Relaxed surfaces of NaSb3O8 (P21/c)

Miller indices refer to the conventional cell with roughly a = 5.8 Å, b = 4.8 Å, c = 10.5 Å, beta = 96.5°. A slab's termination, or an adsorbate's site, needn't be the most stable one. Unless it was free, the lattice is the bulk crystal's, which may come from another functional.

A (111) slab (8 Na, 64 O and 24 Sb atoms), relaxed in r2SCAN:
96
Lattice="7.4473 0 0 2.0751 11.3798 0 0 0 27.758" pbc="T T F"
O 3.194 8.832 7.169
O 0.281 0.255 7.333
O 6.008 2.89 7.674
O 5.967 5.852 7.829
Na 3.152 1.566 7.946
Na 3.864 7.051 8.246
O 3.543 3.957 8.394
O 1.635 6.131 8.362
O 5.103 0.409 8.473
O 8.141 8.966 8.502
Sb 2.916 10.048 8.501
Sb 6.859 1.39 8.627
O 1.144 2.539 8.628
O 4.791 10.8 8.626
Sb 7.318 6.95 8.9
O 5.793 8.196 8.854
Sb 6.519 10.018 8.916
Sb 5.487 4.278 8.957
Sb 1.734 4.29 9.119
O 7.34 4.89 9.646
O 2.121 11.352 9.844
O 3.265 8.728 10.015
O 5.883 2.69 10.208
O 4.726 5.544 10.239
O 7.694 7.286 10.777
O 6.615 10.083 10.878
O 2.172 4.199 10.955
O 2.986 1.401 11.098
Sb 3.419 8.597 11.93
O 0.472 2.208 12.003
O 5.326 7.712 12.036
Na 0.002 0.011 12.081
O 3.024 6.673 12.059
Sb 4.716 5.688 12.188
Na 8.443 5.658 12.204
Sb 7.217 8.537 12.208
O 4.092 10.412 12.155
Sb 3.703 0.019 12.294
O 5.424 0.954 12.301
Sb 2.318 2.782 12.313
Sb 6.069 2.79 12.271
O 6.42 4.727 12.286
O 9.038 9.22 12.258
O 4.188 3.642 12.428
O 6.523 9.95 13.378
O 7.567 7.188 13.54
O 1.752 4.083 13.628
O 2.893 1.331 13.663
O 4.665 5.831 14.13
O 3.524 8.583 14.095
O 6.297 2.726 14.218
O 9.416 11.344 14.38
O 2.228 6.272 15.33
Sb 4.099 7.131 15.445
O 4.826 0.693 15.5
Sb 6.647 1.376 15.55
O 7.444 5.187 15.472
Sb 7.795 7.124 15.487
O 8.44 8.96 15.457
Sb 2.714 9.895 15.464
Sb 1.7 4.226 15.57
Na 5.421 4.255 15.554
O 4.399 10.881 15.603
O 1.091 2.202 15.722
O 3.393 3.24 15.699
Na 6.415 9.903 15.677
Sb 2.997 1.316 15.828
O 5.945 7.706 15.755
O 3.43 8.512 16.66
O 4.245 5.715 16.803
O 9.324 11.211 16.88
O 6.17 2.628 16.982
O 1.691 4.37 17.519
O 7.981 7.224 17.551
O 3.151 1.186 17.743
O 6.371 9.942 17.914
O 6.524 5.024 18.112
Sb 4.683 5.624 18.639
Sb 8.376 5.636 18.801
Sb 9.42 11.276 18.842
O 0.624 1.717 18.904
Sb 6.546 2.963 18.858
O 5.273 7.375 19.13
Sb 7.005 8.524 19.131
O 3.701 10.493 19.132
O 5.723 0.948 19.256
O 8.761 9.505 19.285
Sb 5.576 11.245 19.257
O 4.781 3.783 19.396
O 2.874 5.957 19.365
Na 2.553 2.862 19.512
Na 3.264 8.348 19.812
O 7.897 4.061 19.929
O 7.856 7.023 20.084
O 6.136 9.659 20.425
O 3.222 1.082 20.589

A (101) slab (6 Na, 48 O and 18 Sb atoms), relaxed in r2SCAN:
72
Lattice="4.8093 0 0 0 12.5842 0 0 0 28.6228" pbc="T T F"
O 0.557 7.364 6.992
O 0.567 11.458 7.165
O 0.556 1.666 7.441
O 1.142 4.598 7.633
Na 4.563 9.382 7.636
Sb 0.218 6.257 8.396
Sb 4.781 0.013 8.451
Sb 0.202 3.192 8.529
O 3.87 4.674 9.055
O 3.775 7.617 9.18
O 3.656 11.194 9.245
O 3.715 1.566 9.311
O 1.668 9.376 9.843
O 1.328 0.018 9.928
O 1.433 2.932 9.949
O 1.384 6.413 9.942
Sb 2.551 7.808 10.656
Sb 2.428 10.943 10.735
Na 2.501 4.7 10.813
Sb 2.391 1.548 10.911
O 3.524 9.422 11.623
O 3.203 12.52 11.632
O 3.517 2.932 11.664
O 3.481 6.457 11.734
O 1.037 10.845 12.108
O 1.15 7.872 12.223
O 0.783 4.678 12.257
O 1.098 1.713 12.35
Sb 4.789 3.109 13.132
Sb 0.07 6.306 13.085
Sb 0.148 9.471 13.153
Na 0.041 12.566 13.178
O 3.782 4.717 13.993
O 4.149 7.889 13.978
O 3.849 10.818 14.017
O 3.844 1.745 14.146
O 1.44 6.137 14.477
O 1.378 3.165 14.63
O 1.445 9.648 14.606
O 1.744 12.577 14.645
Na 2.446 7.9 15.444
Sb 2.475 1.576 15.538
Sb 2.384 4.773 15.491
Sb 2.553 10.995 15.47
O 3.503 6.169 16.273
O 3.555 0.009 16.4
O 3.187 3.204 16.366
O 3.442 9.621 16.515
O 1.076 1.425 16.889
O 1.112 4.95 16.959
O 0.798 7.946 16.991
O 1.119 11.044 17
Sb 4.795 6.334 17.712
Na 0.096 3.182 17.81
Sb 0.024 9.523 17.888
Sb 0.147 0.074 17.966
O 3.789 1.469 18.681
O 3.838 4.95 18.674
O 3.732 7.863 18.694
O 4.073 11.09 18.78
O 1.31 6.316 19.312
O 1.37 0.265 19.443
O 1.251 9.272 19.377
O 1.466 3.208 19.568
Sb 2.607 4.69 20.094
Sb 2.622 1.625 20.227
Sb 2.377 7.868 20.172
O 3.547 3.283 20.99
Na 2.158 11.084 20.987
O 2.961 6.216 21.182
O 2.972 9.008 21.458
O 2.962 0.518 21.63

A (110) slab (6 Na, 48 O and 18 Sb atoms), relaxed in r2SCAN with the first 29 atoms held:
72
Lattice="7.4473 0 0 -1.0306 10.4697 0 0 0 26.2316" pbc="T T F"
O 2.94 0.963 11.069
O 6.456 4.515 11.19
O 4.164 3.511 11.498
O 0.23 7.276 11.503
Sb 2.271 2.691 11.717
O 3.482 8.729 11.695
Sb 6.072 2.683 11.782
O 0.45 2.012 11.851
O 5.42 0.913 12.248
Na 0 0 12.581
Sb 3.724 0 12.581
O 1.776 4.348 12.603
O 4.641 6.122 12.559
O 0.997 9.557 12.913
O 5.967 8.457 13.31
Sb 0.345 7.787 13.38
Sb 4.145 7.779 13.444
O 2.935 1.741 13.467
O 6.187 3.193 13.659
O 2.252 6.959 13.663
O -0.039 5.955 13.972
O 3.477 9.507 14.092
Sb 1.655 5.082 14.41
Na 5.379 5.082 14.41
O 7.281 0.657 14.729
O 3.35 4.209 14.849
O 1.058 3.205 15.157
O 4.572 6.971 15.162
O 0.376 8.423 15.354
O 5.91 1.11 7.433
O -0.274 3.598 7.647
O 3.578 2.457 7.673
O -0.734 8.963 7.97
Sb 1.586 2.981 8.134
Na 3.204 0.11 8.174
Sb 5.443 2.881 8.236
O 1.142 1.124 8.375
Sb 6.922 0.059 8.74
O 4.781 4.561 8.935
O 0.199 6.346 8.873
O 4.107 9.591 8.923
O 1.728 8.675 9.392
Sb -0.159 7.998 9.663
O 6.039 1.943 9.853
Sb 3.472 8.066 9.878
O 1.867 3.481 9.96
O 5.298 7.214 9.997
O 3.027 6.207 10.23
O -0.902 9.731 10.401
Na 0.991 5.379 10.727
Sb 4.763 5.363 10.735
Sb 2.953 2.376 15.497
Sb 6.643 2.381 15.463
O 4.806 1.74 15.628
O 2.373 0.549 15.933
O 1.727 5.895 16.179
Sb -0.433 10.269 16.337
O 6.274 4.12 16.377
O 6.499 6.792 16.834
O 5.23 9.36 16.861
Sb 4.625 7.557 16.951
O 7.3 1.45 17.12
Sb 0.971 7.472 17.056
Na 4.272 0.165 17.294
O 2.979 2.812 17.347
O 2.822 8.16 17.357
O 0.36 9.187 17.795
Sb 6.438 5.156 18.036
O 4.582 6.053 18.179
Na 2.62 4.729 18.395
O 0.697 6.162 18.549
O 6.309 3.999 19.439

A (010) slab (6 Na, 48 O and 18 Sb atoms), relaxed in r2SCAN:
72
Lattice="5.6862 0 0 -1.3498 10.4334 0 0 0 28.9897" pbc="T T F"
O 0.216 9.008 7.023
O 4.843 1.895 7.089
Na 3.988 10.154 7.53
O 3.616 4.397 7.637
O 2.221 6.993 7.603
Sb 0.532 7.822 8.365
Sb 4.028 2.625 8.544
Sb 2.297 5.355 8.624
O 0.434 5.902 9.014
O 4.503 8.358 9.259
O 3.806 0.86 9.391
O 2.27 3.402 9.466
O -0.419 3.3 9.865
O 1.62 8.625 9.866
O 1.194 0.837 10.188
O 3.17 6.055 10.16
Sb 3.398 7.903 10.786
Sb 2.861 0.052 10.876
Na -0.6 5.247 10.932
Sb 1.059 2.625 10.965
O 3.175 9.675 11.56
O 1.22 4.373 11.828
O -0.76 7.258 11.792
O 2.766 1.871 11.923
O -0.191 2.013 12.324
O 2.145 7.125 12.284
O 0.538 9.63 12.339
O 3.859 4.437 12.612
Sb 0.428 7.89 13.197
Na 0.043 0.052 13.297
Sb 2.217 5.272 13.266
Sb 4.009 2.645 13.403
O 0.573 6.079 13.955
O 4.58 8.504 14.229
O 3.886 0.907 14.261
O 2.309 3.445 14.32
O 3.211 6.124 14.728
O 1.634 8.662 14.67
O 5.255 3.287 14.761
O 1.248 0.862 15.035
Sb 3.334 7.862 15.587
Sb 2.892 0.055 15.724
Na -0.632 5.269 15.692
Sb 1.103 2.673 15.793
O 3.184 9.654 16.377
O 2.82 1.908 16.706
O 1.213 4.413 16.651
O -0.866 7.229 16.666
O 2.092 7.087 17.067
O -0.085 2.041 17.198
O 0.545 9.59 17.162
O 3.85 4.459 17.429
Sb 0.384 7.841 18.025
Na 0.075 0.03 18.058
Sb 2.186 5.269 18.114
Sb 4.073 2.686 18.204
O 3.845 0.838 18.83
O 0.519 6.053 18.801
O 2.294 3.409 19.123
O -1.094 8.517 19.125
O 1.595 8.619 19.523
O 3.131 6.076 19.599
O 5.177 3.141 19.731
O 1.109 0.686 19.976
Sb 2.972 0.138 20.365
Sb 3.353 7.842 20.445
Sb 1.207 2.605 20.625
O 2.896 1.776 21.387
O 2.941 9.614 21.353
Na 4.663 4.937 21.46
O 4.168 7.112 21.9
O 0.891 3.791 21.967
